Relaxed point defects in CuAsSe (Pbcn)

Each is one defect in a periodic cell, named by the atoms that it adds and removes. Nearby atoms may have rearranged, and its site needn't be the most stable one. Unless it was free, the lattice is the bulk crystal's, which may come from another functional.

Ag in place of one Se atom (AgAs48Cu48Se47, charge -1), loosely relaxed in r2SCAN:
144
Lattice="0 -13.5713 0 11.7849 -6.7857 0 0 0 19.2654" pbc="T T T"
Se 3.915 -15.683 0.291
As 5.701 -12.375 0.328
Se 1.912 -12.324 0.299
As 0.18 -8.973 0.312
Se 3.894 -8.909 0.3
As 5.675 -5.587 0.324
Se 1.95 -5.506 0.288
As 0.185 -2.201 0.318
Cu 7.888 -16.016 0.54
Cu 7.886 -9.217 0.531
Cu 9.762 -12.597 0.554
Cu 9.772 -5.823 0.568
Cu 3.918 -15.7 2.688
Cu 1.939 -12.31 2.689
Cu 3.916 -8.915 2.693
Cu 1.95 -5.522 2.679
As 11.59 -15.945 2.811
As 6.089 -12.55 2.817
As 11.591 -9.167 2.822
As 6.076 -5.762 2.816
Se 7.856 -15.995 2.933
Se 9.823 -12.595 2.945
Se 7.86 -9.195 2.926
Se 9.827 -5.81 2.952
Se 3.918 -13.427 3.474
As 5.722 -10.186 3.527
Se 1.945 -10.046 3.492
As 0.166 -6.795 3.545
Se 3.914 -6.647 3.487
As 5.715 -3.404 3.536
Se 1.951 -3.261 3.502
As 0.162 -13.589 3.559
Cu 7.872 -13.747 3.75
Cu 9.806 -17.12 3.765
Cu 9.799 -10.337 3.764
Cu 7.864 -6.945 3.757
Cu 3.923 -13.714 5.862
Cu 1.974 -10.341 5.885
Cu 3.923 -6.936 5.875
Cu 1.987 -3.562 5.9
As 6.071 -16.971 6.089
As 11.62 -13.584 6.113
Se 7.865 -13.452 6.135
As 6.076 -10.185 6.076
Se 9.813 -10.046 6.15
As 11.611 -6.805 6.112
Se 7.858 -6.644 6.145
Se 9.835 -16.835 6.152
Se 1.967 -12.595 6.685
Se 3.945 -9.209 6.67
Se 1.976 -5.817 6.721
Se 3.949 -2.404 6.674
As 5.727 -12.555 6.799
As 5.714 -5.768 6.826
As 0.189 -2.382 6.83
Cu 7.869 -15.714 6.95
Cu 9.825 -12.311 6.949
As 0.201 -9.158 6.851
Cu 9.827 -19.091 6.976
Cu 7.853 -8.91 6.96
Cu 1.992 -12.604 9.073
Cu 3.95 -9.207 9.051
Cu 2.009 -5.847 9.123
Cu 3.937 -2.373 9.06
Se 7.875 -15.706 9.342
As 6.171 -12.344 9.294
Se 9.818 -12.317 9.336
As 11.588 -8.985 9.328
Se 7.858 -8.899 9.349
As 6.106 -5.587 9.32
Se 9.838 -19.071 9.366
As 11.605 -15.783 9.355
Se 3.973 -11.475 9.859
Se 3.947 -4.633 9.851
Se 1.979 -1.275 9.907
As 5.745 -14.749 9.963
As 0.231 -11.377 10.043
Se 2.022 -8.107 9.955
As 5.709 -7.989 9.99
As 0.191 -4.614 9.97
Cu 7.904 -17.939 10.218
Cu 9.803 -14.542 10.21
Cu 9.79 -7.736 10.208
Cu 7.951 -11.141 10.295
Cu 4.437 -11.762 12.138
Cu 3.953 -4.443 12.216
Cu 2.056 -7.721 12.267
Cu 1.928 -1.284 12.29
As 6.168 -14.539 12.456
As 11.576 -11.232 12.456
As 0.031 -11.094 12.522
As 5.936 -7.888 12.523
Se 7.856 -18.02 12.593
Se 9.771 -14.604 12.592
Se 7.768 -11.001 12.62
Se 9.844 -7.765 12.591
Se 3.935 -13.815 13.13
As 0.193 -13.51 13.141
Se 3.956 -6.623 13.106
Se 1.942 -3.516 13.113
Ag 2.337 -10.222 13.176
As 0.123 -6.825 13.172
As 5.774 -3.344 13.154
Cu 9.844 -16.904 13.312
Cu 7.939 -13.237 13.296
Cu 9.79 -10.04 13.325
As 4.889 -9.931 13.425
Cu 7.81 -6.736 13.385
Cu 3.888 -13.485 15.507
Cu 3.946 -6.59 15.504
Cu 1.942 -3.258 15.494
Se 9.789 -17.106 15.733
As 6.069 -16.966 15.712
Se 7.849 -13.721 15.714
As 11.581 -13.588 15.708
Se 9.809 -10.317 15.737
As 5.936 -10.228 15.662
As 11.594 -6.797 15.67
Cu 2.016 -9.976 15.806
Se 7.82 -6.966 15.787
Se 1.919 -14.574 16.312
Se 1.966 -7.695 16.314
Se 3.917 -4.344 16.32
As 5.714 -14.612 16.432
Se 3.872 -11.272 16.41
As 0.141 -11.212 16.41
As 0.148 -4.429 16.423
Cu 7.815 -11.457 16.501
As 5.661 -7.857 16.468
Cu 9.788 -14.849 16.567
Cu 9.804 -8.06 16.566
Cu 7.851 -4.692 16.565
Cu 1.984 -14.554 18.688
Cu 1.982 -7.75 18.698
Cu 3.885 -4.348 18.705
Cu 3.858 -11.169 18.794
As 11.565 -18.173 18.914
As 6.088 -14.778 18.936
Se 7.849 -11.446 18.914
As 11.574 -11.392 18.929
As 6.065 -7.99 18.944
Se 9.809 -14.844 18.965
Se 9.824 -8.059 18.963
Se 7.848 -4.685 18.965

Ag in place of one Se atom (AgAs48Cu48Se47, charge +1), relaxed in r2SCAN:
144
Lattice="0 -13.5713 0 11.7849 -6.7857 0 0 0 19.2654" pbc="T T T"
Se 3.906 -15.672 0.335
As 0.2 -9.028 0.297
Se 3.921 -8.84 0.299
Se 1.924 -5.502 0.285
As 5.712 -5.529 0.316
As 0.129 -2.199 0.331
Ag 2.273 -12.411 0.362
As 5.647 -12.429 0.356
Cu 7.881 -9.222 0.538
Cu 9.827 -5.773 0.497
Cu 7.888 -15.974 0.55
Cu 9.745 -12.609 0.556
Cu 3.912 -15.768 2.725
Cu 3.947 -8.876 2.693
Cu 1.934 -5.527 2.673
As 11.572 -15.953 2.782
As 6.071 -12.54 2.84
As 11.572 -9.175 2.822
As 6.083 -5.76 2.809
Se 7.854 -15.984 2.939
Se 9.811 -12.592 2.943
Se 7.844 -9.202 2.932
Se 9.787 -5.806 2.904
Cu 1.962 -12.303 3.05
Se 3.92 -13.489 3.464
As 5.708 -10.178 3.546
Se 1.961 -10.009 3.454
As 0.147 -6.8 3.524
Se 3.912 -6.619 3.477
As 5.732 -3.416 3.55
Se 1.924 -3.272 3.494
As 0.091 -13.595 3.553
Cu 7.861 -6.955 3.748
Cu 9.8 -17.133 3.753
Cu 7.858 -13.739 3.753
Cu 9.781 -10.34 3.766
Cu 3.896 -13.732 5.873
Cu 1.958 -10.352 5.861
Cu 3.904 -6.938 5.863
Cu 1.957 -3.557 5.884
As 6.06 -16.971 6.093
Se 9.799 -16.829 6.136
As 11.596 -13.584 6.084
Se 7.836 -13.438 6.139
As 6.05 -10.174 6.094
Se 9.798 -10.047 6.146
As 11.591 -6.793 6.105
Se 7.837 -6.654 6.136
Se 1.95 -12.594 6.681
Se 3.917 -9.2 6.666
Se 1.95 -5.811 6.669
Se 3.926 -2.422 6.666
As 5.695 -12.552 6.805
As 0.168 -9.156 6.805
As 5.697 -5.772 6.811
As 0.169 -2.372 6.816
Cu 9.795 -19.087 6.944
Cu 9.804 -12.31 6.942
Cu 7.846 -15.699 6.952
Cu 7.843 -8.912 6.954
Cu 1.995 -12.611 9.075
Cu 3.888 -9.203 9.054
Cu 1.992 -5.818 9.061
Cu 3.887 -2.423 9.053
Se 9.804 -19.081 9.336
As 11.591 -15.76 9.303
Se 7.852 -15.692 9.342
As 6.082 -12.361 9.298
Se 9.807 -12.304 9.337
As 11.58 -8.972 9.31
Se 7.854 -8.905 9.345
As 6.086 -5.574 9.308
As 5.695 -14.782 9.944
As 0.19 -11.383 9.945
Se 3.927 -11.446 9.907
Se 1.97 -8.052 9.918
As 5.697 -7.991 9.944
Se 3.927 -4.666 9.909
As 0.189 -4.594 9.946
Se 1.967 -1.274 9.92
Cu 7.889 -17.929 10.206
Cu 9.784 -14.538 10.191
Cu 7.89 -11.151 10.196
Cu 9.781 -7.74 10.194
Cu 3.942 -11.435 12.303
Cu 1.974 -8.048 12.316
Cu 3.932 -4.656 12.304
Cu 1.966 -1.265 12.317
As 11.606 -17.981 12.438
As 6.09 -14.589 12.437
As 11.599 -11.199 12.443
As 6.083 -7.788 12.438
Se 7.851 -17.937 12.588
Se 9.82 -14.557 12.579
Se 7.858 -11.155 12.579
Se 9.82 -7.762 12.584
Se 3.945 -13.705 13.093
Se 1.978 -10.312 13.114
As 5.733 -10.164 13.149
Se 3.94 -6.917 13.119
Se 1.973 -3.525 13.113
As 0.174 -13.553 13.167
As 0.172 -6.777 13.153
As 5.722 -3.389 13.165
Cu 9.818 -16.811 13.393
Cu 7.876 -13.413 13.393
Cu 9.812 -10.015 13.382
Cu 7.873 -6.622 13.392
Cu 3.95 -13.416 15.472
Cu 1.953 -10.017 15.492
Cu 3.909 -6.604 15.507
Cu 1.977 -3.238 15.497
As 6.079 -16.959 15.711
As 11.613 -13.569 15.703
As 6.087 -10.144 15.696
As 11.609 -6.754 15.713
Se 9.851 -17.099 15.783
Se 7.872 -13.701 15.777
Se 9.826 -10.301 15.772
Se 7.873 -6.908 15.776
Se 1.97 -14.516 16.272
Se 3.932 -11.157 16.256
Se 1.955 -7.756 16.305
Se 3.93 -4.354 16.319
As 5.716 -14.603 16.42
As 5.707 -7.786 16.429
As 0.179 -4.411 16.43
As 0.208 -11.196 16.503
Cu 9.825 -14.839 16.582
Cu 7.866 -11.433 16.571
Cu 9.836 -8.036 16.576
Cu 7.88 -4.644 16.573
Cu 4.208 -10.936 18.56
Cu 1.994 -1.288 18.565
Cu 1.963 -7.737 18.689
Cu 3.862 -4.333 18.708
As 6.076 -14.789 18.919
As 11.556 -11.394 18.918
As 6.097 -7.947 18.925
As 11.753 -18.24 18.989
Se 9.825 -14.854 18.97
Se 7.8 -11.456 18.96
Se 9.785 -8.05 18.964
Se 7.88 -4.64 18.962

Ag in place of one Se atom (AgAs48Cu48Se47, atomic moments summing to 0.6 μB), relaxed in r2SCAN:
144
Lattice="0 -13.5713 0 11.7849 -6.7857 0 0 0 19.2654" pbc="T T T"
Se 3.901 -15.76 0.32
Ag 2.465 -12.353 0.321
As 0.207 -9.052 0.299
Se 3.924 -8.768 0.312
Se 1.937 -5.499 0.284
As 5.743 -5.536 0.311
As 0.123 -2.189 0.332
As 5.328 -12.415 0.369
Cu 7.889 -9.278 0.516
Cu 9.851 -5.737 0.499
Cu 7.849 -15.912 0.556
Cu 9.745 -12.608 0.558
Cu 3.897 -15.743 2.71
Cu 3.937 -8.873 2.707
Cu 1.929 -5.529 2.672
As 11.567 -15.963 2.776
As 5.99 -12.534 2.785
As 11.554 -9.173 2.825
As 6.077 -5.76 2.812
Se 9.81 -12.6 2.941
Se 7.826 -9.214 2.926
Se 9.773 -5.809 2.912
Se 7.834 -15.975 2.95
Cu 1.972 -12.313 2.986
Se 1.956 -10.024 3.446
As 0.094 -13.584 3.537
As 0.146 -6.808 3.522
Se 3.905 -6.614 3.488
As 5.71 -3.412 3.545
Se 1.912 -3.272 3.492
Se 3.904 -13.505 3.565
As 5.689 -10.182 3.555
Cu 9.783 -17.129 3.747
Cu 7.817 -13.707 3.701
Cu 7.848 -6.969 3.75
Cu 9.764 -10.348 3.766
Cu 1.948 -10.361 5.85
Cu 3.898 -6.94 5.869
Cu 1.944 -3.564 5.879
Cu 3.886 -13.751 5.953
As 6.052 -16.976 6.092
Se 9.789 -16.829 6.136
As 11.587 -13.593 6.079
Se 7.821 -13.438 6.104
As 6.035 -10.178 6.099
As 11.581 -6.796 6.094
Se 7.83 -6.66 6.142
Se 9.791 -10.056 6.152
Se 1.931 -12.595 6.703
Se 3.902 -9.203 6.67
Se 1.94 -5.818 6.674
Se 3.914 -2.452 6.693
As 5.693 -12.555 6.824
As 0.165 -9.163 6.798
As 5.691 -5.773 6.818
As 0.162 -2.374 6.817
Cu 9.789 -19.088 6.944
Cu 7.835 -15.692 6.95
Cu 9.79 -12.326 6.941
Cu 7.834 -8.921 6.955
Cu 2 -12.617 9.093
Cu 3.89 -9.204 9.058
Cu 1.992 -5.824 9.065
Cu 3.89 -2.435 9.075
Se 9.806 -19.084 9.338
As 11.592 -15.77 9.302
Se 7.85 -15.694 9.342
As 6.087 -12.367 9.312
Se 9.811 -12.313 9.34
As 11.579 -8.976 9.315
Se 7.859 -8.91 9.348
As 6.088 -5.58 9.313
Se 3.933 -11.446 9.917
Se 1.968 -8.058 9.923
Se 3.928 -4.679 9.922
As 0.192 -4.596 9.949
Se 1.968 -1.283 9.929
As 5.695 -14.785 9.958
As 0.193 -11.389 9.953
As 5.702 -7.996 9.951
Cu 7.891 -17.932 10.212
Cu 9.787 -14.549 10.194
Cu 7.897 -11.157 10.198
Cu 9.784 -7.742 10.204
Cu 3.957 -11.43 12.313
Cu 1.976 -8.047 12.32
Cu 3.944 -4.658 12.315
Cu 1.973 -1.272 12.325
As 11.611 -17.992 12.449
As 11.602 -11.201 12.449
As 6.095 -7.794 12.441
As 6.089 -14.596 12.451
Se 7.863 -17.935 12.594
Se 9.829 -14.567 12.584
Se 7.875 -11.166 12.579
Se 9.831 -7.76 12.593
Se 3.946 -13.702 13.105
Se 1.98 -10.315 13.111
Se 3.949 -6.925 13.12
Se 1.979 -3.534 13.122
As 0.189 -13.559 13.186
As 5.757 -10.167 13.154
As 0.177 -6.775 13.165
As 5.732 -3.393 13.185
Cu 9.835 -16.82 13.415
Cu 7.881 -13.426 13.398
Cu 9.821 -10.015 13.388
Cu 7.881 -6.623 13.399
Cu 3.952 -13.428 15.489
Cu 1.931 -10.005 15.485
Cu 3.927 -6.628 15.507
Cu 1.984 -3.24 15.509
As 6.083 -16.955 15.734
As 11.611 -13.564 15.716
As 6.116 -10.153 15.698
As 11.619 -6.76 15.734
Se 9.871 -17.105 15.801
Se 7.873 -13.705 15.781
Se 9.83 -10.297 15.774
Se 7.883 -6.9 15.782
Se 3.934 -11.139 16.19
Se 1.98 -14.524 16.296
Se 1.955 -7.75 16.307
Se 3.935 -4.377 16.309
As 5.718 -14.598 16.447
As 5.728 -7.799 16.438
As 0.179 -4.403 16.449
As 0.227 -11.212 16.533
Cu 9.825 -14.84 16.59
Cu 7.885 -11.437 16.609
Cu 9.843 -8.039 16.591
Cu 7.892 -4.638 16.584
Cu 4.236 -10.749 18.436
Cu 2.001 -1.255 18.601
Cu 1.94 -7.727 18.689
Cu 3.891 -4.397 18.692
As 11.55 -11.401 18.936
As 6.13 -7.95 18.932
Se 9.834 -14.86 18.979
As 6.007 -14.714 18.959
As 0.047 -11.501 19.02
Se 7.82 -11.497 18.978
Se 9.777 -8.029 18.982
Se 7.899 -4.588 18.973

Ag in place of one Se atom (AgAs48Cu48Se47, charge +1), relaxed in HSE06:
144
Lattice="0 -13.5713 0 11.7849 -6.7857 0 0 0 19.2654" pbc="T T T"
Se 3.93 -8.794 0.243
Se 1.91 -5.467 0.23
Se 3.924 -15.608 0.307
As 0.193 -9.055 0.295
As 5.718 -5.531 0.313
As 0.095 -2.218 0.339
Ag 2.328 -12.37 0.415
As 5.694 -12.449 0.368
Cu 7.885 -16.021 0.596
Cu 9.773 -12.664 0.589
Cu 7.847 -9.233 0.593
Cu 9.862 -5.776 0.574
Cu 3.983 -8.875 2.636
Cu 1.918 -5.558 2.618
Cu 3.933 -15.809 2.706
As 11.572 -15.997 2.754
As 6.075 -12.588 2.834
As 11.573 -9.224 2.812
As 6.075 -5.808 2.783
Se 7.835 -16.07 2.987
Se 9.832 -12.679 2.982
Se 7.818 -9.293 2.986
Se 9.802 -5.894 2.978
Cu 1.936 -12.289 3.215
Se 3.942 -13.496 3.404
Se 1.951 -9.971 3.399
Se 3.932 -6.612 3.441
As 0.138 -6.878 3.529
Se 1.902 -3.286 3.453
As 5.713 -10.249 3.558
As 5.747 -3.494 3.565
As 0.071 -0.104 3.602
Cu 9.815 -17.207 3.801
Cu 7.854 -13.818 3.807
Cu 9.791 -10.426 3.815
Cu 7.836 -7.033 3.799
Cu 3.907 -13.808 5.817
Cu 1.951 -10.43 5.793
Cu 3.917 -7.015 5.816
Cu 1.947 -3.632 5.835
As 6.053 -17.045 6.081
As 11.603 -13.66 6.062
As 6.041 -10.247 6.077
As 11.579 -6.877 6.114
Se 9.821 -16.832 6.17
Se 7.821 -13.442 6.178
Se 9.816 -10.049 6.183
Se 7.817 -6.656 6.174
Se 1.916 -12.685 6.616
Se 3.933 -9.288 6.605
Se 1.924 -5.899 6.612
Se 3.948 -2.503 6.609
As 5.699 -12.596 6.812
As 0.169 -9.207 6.81
As 5.701 -5.814 6.825
As 0.162 -2.427 6.838
Cu 9.8 -19.097 6.995
Cu 7.835 -15.721 6.992
Cu 9.822 -12.328 6.982
Cu 7.828 -8.931 6.995
Cu 1.98 -12.634 9.02
Cu 3.899 -9.229 9.006
Cu 1.978 -5.846 9.014
Cu 3.899 -2.447 9.008
As 11.601 -15.774 9.285
As 6.066 -12.375 9.282
As 11.593 -8.988 9.306
As 6.07 -5.586 9.293
Se 9.823 -19.046 9.387
Se 7.833 -15.658 9.382
Se 9.828 -12.27 9.377
Se 7.835 -8.87 9.386
As 5.705 -14.767 9.949
Se 3.94 -11.481 9.854
Se 1.95 -8.091 9.864
As 5.706 -7.977 9.947
Se 3.939 -4.697 9.859
Se 1.949 -1.306 9.87
As 0.181 -11.371 9.953
As 0.178 -4.584 9.954
Cu 7.872 -17.904 10.245
Cu 9.798 -14.515 10.231
Cu 7.874 -11.126 10.231
Cu 9.795 -7.719 10.239
Cu 3.939 -11.412 12.247
Cu 1.957 -8.031 12.261
Cu 3.938 -4.629 12.255
Cu 1.956 -1.245 12.269
As 11.609 -17.936 12.429
As 6.074 -14.542 12.421
As 11.601 -11.151 12.425
As 6.074 -7.748 12.415
Se 7.833 -17.849 12.638
Se 9.844 -14.471 12.627
Se 7.828 -11.074 12.622
Se 9.849 -7.675 12.637
Se 3.956 -13.692 13.061
Se 1.956 -10.306 13.075
Se 3.953 -6.91 13.065
Se 1.948 -3.519 13.078
As 0.171 -13.482 13.189
As 5.731 -10.094 13.153
As 0.166 -6.702 13.163
As 5.728 -3.315 13.17
Cu 9.833 -16.73 13.449
Cu 7.859 -13.343 13.433
Cu 9.817 -9.943 13.424
Cu 7.859 -6.549 13.428
Cu 3.958 -13.318 15.434
Cu 1.938 -9.942 15.447
Cu 3.917 -6.529 15.443
Cu 1.961 -3.14 15.454
As 11.614 -20.252 15.714
As 6.064 -16.887 15.691
As 11.618 -13.49 15.683
As 6.073 -10.07 15.674
Se 9.876 -17.112 15.83
Se 7.85 -13.703 15.812
Se 9.834 -10.287 15.807
Se 7.846 -6.907 15.803
Se 1.951 -14.416 16.244
Se 3.958 -11.054 16.225
Se 1.93 -7.669 16.241
Se 3.948 -4.268 16.261
As 5.714 -14.554 16.429
As 5.707 -7.737 16.432
As 0.165 -4.358 16.438
As 0.213 -11.159 16.529
Cu 9.842 -14.83 16.606
Cu 7.846 -11.422 16.595
Cu 9.836 -8.012 16.627
Cu 7.863 -4.63 16.605
Cu 4.333 -10.891 18.545
Cu 1.961 -1.315 18.527
Cu 1.934 -7.712 18.632
Cu 3.865 -4.289 18.655
As 6.074 -14.791 18.904
As 11.565 -11.391 18.904
As 6.075 -7.923 18.909
Se 9.845 -14.909 18.998
As 0.019 -11.466 18.997
Se 7.798 -11.487 19.001
Se 9.789 -8.066 19.022
Se 7.866 -4.688 18.999

Ag in place of one Se atom (AgAs48Cu48Se47, atomic moments summing to 0.6 μB), relaxed in HSE06:
144
Lattice="0 -13.5713 0 11.7849 -6.7857 0 0 0 19.2654" pbc="T T T"
Se 1.915 -5.462 0.235
Se 3.938 -15.716 0.284
Ag 2.501 -12.31 0.301
As 0.198 -9.068 0.304
Se 3.941 -8.749 0.266
As 5.743 -5.556 0.315
As 0.089 -2.208 0.347
As 5.401 -12.422 0.363
Cu 7.848 -15.939 0.603
Cu 9.751 -12.642 0.594
Cu 7.872 -9.315 0.586
Cu 9.873 -5.748 0.563
Cu 1.909 -5.537 2.623
Cu 3.918 -15.751 2.674
Cu 3.953 -8.87 2.668
As 11.579 -15.999 2.76
As 5.999 -12.543 2.775
As 11.555 -9.214 2.816
As 6.069 -5.794 2.792
Se 7.816 -16.04 3.003
Se 9.834 -12.675 2.989
Cu 1.946 -12.336 3.012
Se 7.802 -9.283 2.996
Se 9.79 -5.877 2.979
Se 1.943 -10.024 3.394
Se 3.922 -6.593 3.449
Se 3.938 -13.492 3.499
As 0.14 -6.875 3.536
Se 1.896 -3.262 3.45
As 5.693 -10.228 3.582
As 5.726 -3.47 3.557
As 0.07 -0.085 3.57
Cu 9.799 -17.185 3.8
Cu 7.803 -13.759 3.757
Cu 9.773 -10.417 3.818
Cu 7.83 -7.024 3.801
Cu 1.95 -10.419 5.795
Cu 3.912 -6.998 5.819
Cu 1.937 -3.622 5.827
Cu 3.909 -13.807 5.885
As 6.046 -17.035 6.076
As 11.599 -13.657 6.064
Se 7.806 -13.425 6.148
As 6.028 -10.232 6.095
As 11.583 -6.861 6.092
Se 9.817 -16.82 6.176
Se 9.815 -10.046 6.193
Se 7.814 -6.655 6.181
Se 1.91 -12.672 6.634
Se 3.922 -9.268 6.622
Se 1.917 -5.889 6.621
Se 3.939 -2.514 6.632
As 5.698 -12.582 6.834
As 0.17 -9.201 6.813
As 5.699 -5.802 6.831
As 0.162 -2.411 6.833
Cu 9.801 -19.092 6.986
Cu 7.826 -15.697 6.983
Cu 9.809 -12.333 6.978
Cu 7.827 -8.93 7.001
Cu 1.982 -12.643 9.03
Cu 3.902 -9.227 9.018
Cu 1.982 -5.851 9.019
Cu 3.904 -2.454 9.024
As 11.598 -15.783 9.29
As 6.07 -12.379 9.301
As 11.589 -8.991 9.305
As 6.071 -5.587 9.3
Se 9.828 -19.049 9.382
Se 7.835 -15.66 9.375
Se 9.837 -12.275 9.376
Se 7.845 -8.878 9.393
Se 3.943 -11.482 9.865
Se 1.945 -8.096 9.872
Se 3.941 -4.706 9.877
Se 1.946 -1.319 9.877
As 5.71 -14.771 9.962
As 0.185 -11.379 9.963
As 5.716 -7.98 9.954
As 0.187 -4.586 9.958
Cu 7.878 -17.906 10.246
Cu 9.798 -14.521 10.237
Cu 7.885 -11.136 10.235
Cu 9.799 -7.719 10.247
Cu 3.959 -11.413 12.26
Cu 1.958 -8.039 12.27
Cu 3.948 -4.648 12.273
Cu 1.957 -1.266 12.277
As 11.609 -17.96 12.437
As 6.075 -14.563 12.435
As 11.603 -11.165 12.435
As 6.088 -7.759 12.419
Se 7.844 -17.864 12.638
Se 9.85 -14.489 12.631
Se 7.853 -11.098 12.623
Se 9.858 -7.685 12.646
Se 3.955 -13.701 13.057
Se 1.952 -10.319 13.065
Se 3.963 -6.933 13.076
Se 1.952 -3.539 13.086
As 0.182 -13.501 13.209
As 5.764 -10.104 13.157
As 0.167 -6.713 13.177
As 5.739 -3.336 13.188
Cu 7.863 -13.367 13.443
Cu 9.828 -9.954 13.438
Cu 7.867 -6.562 13.443
Cu 9.841 -16.751 13.461
Cu 3.957 -13.372 15.439
Cu 1.913 -9.94 15.437
Cu 3.933 -6.57 15.455
Cu 1.967 -3.162 15.467
As 6.07 -16.904 15.71
As 11.616 -13.497 15.699
As 6.099 -10.098 15.677
As 11.625 -6.696 15.736
Se 9.886 -17.122 15.841
Se 7.846 -13.717 15.818
Se 9.837 -10.295 15.818
Se 7.849 -6.907 15.822
Se 3.951 -11.065 16.13
Se 1.955 -14.441 16.279
Se 1.929 -7.68 16.252
Se 3.955 -4.303 16.252
As 5.716 -14.574 16.445
As 5.723 -7.772 16.451
As 0.165 -4.364 16.461
Cu 9.836 -14.839 16.626
As 0.218 -11.176 16.552
Cu 9.838 -8.024 16.647
Cu 7.874 -4.632 16.638
Cu 7.864 -11.437 16.662
Cu 4.343 -10.739 18.386
Cu 1.927 -7.704 18.644
Cu 3.902 -4.368 18.644
Cu 1.98 -1.278 18.588
As 6.013 -14.714 18.93
As 11.555 -11.392 18.923
As 6.116 -7.951 18.925
Se 9.858 -14.9 19.015
As 0.072 -11.492 19.02
Se 7.773 -11.548 19.04
Se 9.778 -8.054 19.043
Se 7.872 -4.633 19.031

Ag in place of one Se atom (AgAs48Cu48Se47, charge -1), relaxed in HSE06:
144
Lattice="0 -13.5713 0 11.7849 -6.7857 0 0 0 19.2654" pbc="T T T"
Se 3.996 -8.768 0.208
Se 1.957 -5.494 0.228
As 0.172 -9.05 0.277
As 5.768 -5.608 0.3
Se 3.978 -2.326 0.269
As 0.12 -2.197 0.337
Ag 2.236 -12.327 0.376
As 4.756 -12.6 0.508
Cu 9.778 -12.547 0.524
Cu 7.824 -15.86 0.608
Cu 7.923 -9.419 0.553
Cu 9.807 -5.751 0.57
Cu 3.885 -15.73 2.642
Cu 3.959 -8.892 2.609
Cu 1.917 -5.569 2.617
As 11.585 -16.033 2.738
As 5.897 -12.574 2.679
As 11.553 -9.235 2.801
As 6.075 -5.815 2.785
Se 9.844 -12.686 2.927
Se 7.801 -16.072 3.005
Se 7.789 -9.318 2.975
Se 9.79 -5.897 2.985
Cu 2.007 -12.414 3.179
Se 1.957 -10.061 3.36
Se 3.931 -6.629 3.438
As 5.678 -10.259 3.549
As 0.134 -6.905 3.512
As 5.701 -3.489 3.547
Se 1.885 -3.295 3.451
Cu 7.777 -13.748 3.584
As 0.067 -0.117 3.586
Se 3.981 -13.582 3.708
Cu 9.802 -17.202 3.797
Cu 9.762 -10.451 3.801
Cu 7.828 -7.064 3.792
Cu 1.952 -10.45 5.766
Cu 3.914 -7.025 5.811
Cu 1.914 -3.665 5.82
As 11.592 -13.694 6.041
Cu 3.896 -13.868 6.088
Se 7.781 -13.436 6.05
As 6.016 -10.27 6.061
As 11.562 -6.895 6.104
As 6.044 -3.492 6.066
Se 9.809 -16.848 6.179
Se 9.807 -10.078 6.179
Se 7.813 -6.69 6.179
Se 3.918 -9.295 6.609
Se 1.907 -5.927 6.615
Se 1.88 -12.685 6.656
Se 3.924 -2.597 6.668
As 0.17 -9.233 6.8
As 5.702 -5.824 6.822
As 0.149 -2.441 6.834
Cu 7.819 -15.685 6.948
As 5.71 -12.603 6.86
Cu 9.786 -12.388 6.932
Cu 9.787 -19.122 6.998
Cu 7.813 -8.975 6.987
Cu 1.984 -12.641 9.049
Cu 3.915 -9.222 9.009
Cu 1.99 -5.85 9.013
Cu 3.917 -2.459 9.054
As 11.606 -15.784 9.285
As 6.098 -12.372 9.32
Se 9.842 -12.279 9.345
As 11.594 -8.995 9.307
As 6.078 -5.586 9.289
Se 9.83 -19.039 9.396
Se 7.835 -15.644 9.351
Se 7.854 -8.877 9.383
Se 3.957 -11.477 9.858
Se 1.953 -8.098 9.869
As 5.728 -7.971 9.947
Se 3.949 -4.717 9.897
As 0.189 -4.587 9.947
Se 1.953 -1.321 9.886
As 5.716 -14.753 9.969
As 0.191 -11.372 9.977
Cu 7.873 -17.886 10.242
Cu 9.803 -14.52 10.227
Cu 7.913 -11.132 10.237
Cu 9.806 -7.717 10.245
Cu 3.973 -11.367 12.256
Cu 1.96 -8.005 12.269
Cu 3.962 -4.616 12.295
Cu 1.964 -1.231 12.288
As 6.077 -14.525 12.441
As 11.606 -11.14 12.425
As 6.099 -7.73 12.409
As 11.614 -17.925 12.454
Se 7.833 -17.82 12.636
Se 9.856 -14.45 12.621
Se 7.87 -11.064 12.623
Se 9.866 -7.644 12.644
Se 3.957 -13.659 13.064
Se 1.964 -10.288 13.075
Se 3.973 -6.914 13.077
Se 1.955 -3.515 13.086
As 5.737 -16.853 13.215
As 0.191 -13.469 13.223
As 5.779 -10.067 13.154
As 0.172 -6.682 13.184
Cu 7.864 -13.33 13.443
Cu 9.844 -9.91 13.434
Cu 7.871 -6.519 13.438
Cu 9.837 -16.709 13.453
Cu 3.973 -13.286 15.448
Cu 1.945 -9.909 15.449
Cu 3.963 -6.564 15.461
Cu 1.989 -3.107 15.472
As 6.077 -16.836 15.741
As 11.623 -13.449 15.705
As 6.155 -10.074 15.67
As 11.641 -20.237 15.753
Se 9.885 -17.071 15.828
Se 7.842 -13.687 15.811
Se 9.86 -10.261 15.803
Se 7.876 -6.852 15.816
Se 4.002 -10.988 16.156
Se 1.936 -7.644 16.243
Se 3.971 -4.285 16.222
Se 1.986 -14.396 16.304
As 5.709 -14.501 16.49
As 0.213 -11.129 16.542
As 5.767 -7.752 16.457
As 0.191 -4.32 16.458
Cu 9.833 -14.788 16.635
Cu 7.88 -4.582 16.649
Cu 7.907 -11.41 16.711
Cu 9.848 -7.994 16.652
Cu 4.608 -10.791 18.407
Cu 1.954 -7.733 18.638
Cu 3.941 -4.499 18.601
Cu 2.057 -1.335 18.602
As 11.608 -11.39 18.922
As 6.192 -7.992 18.921
As 11.736 -18.235 18.987
Se 9.851 -14.836 19.023
As 5.934 -14.604 19.007
Se 9.796 -8.049 19.045
Se 7.848 -4.574 19.042
Se 7.731 -11.635 19.052
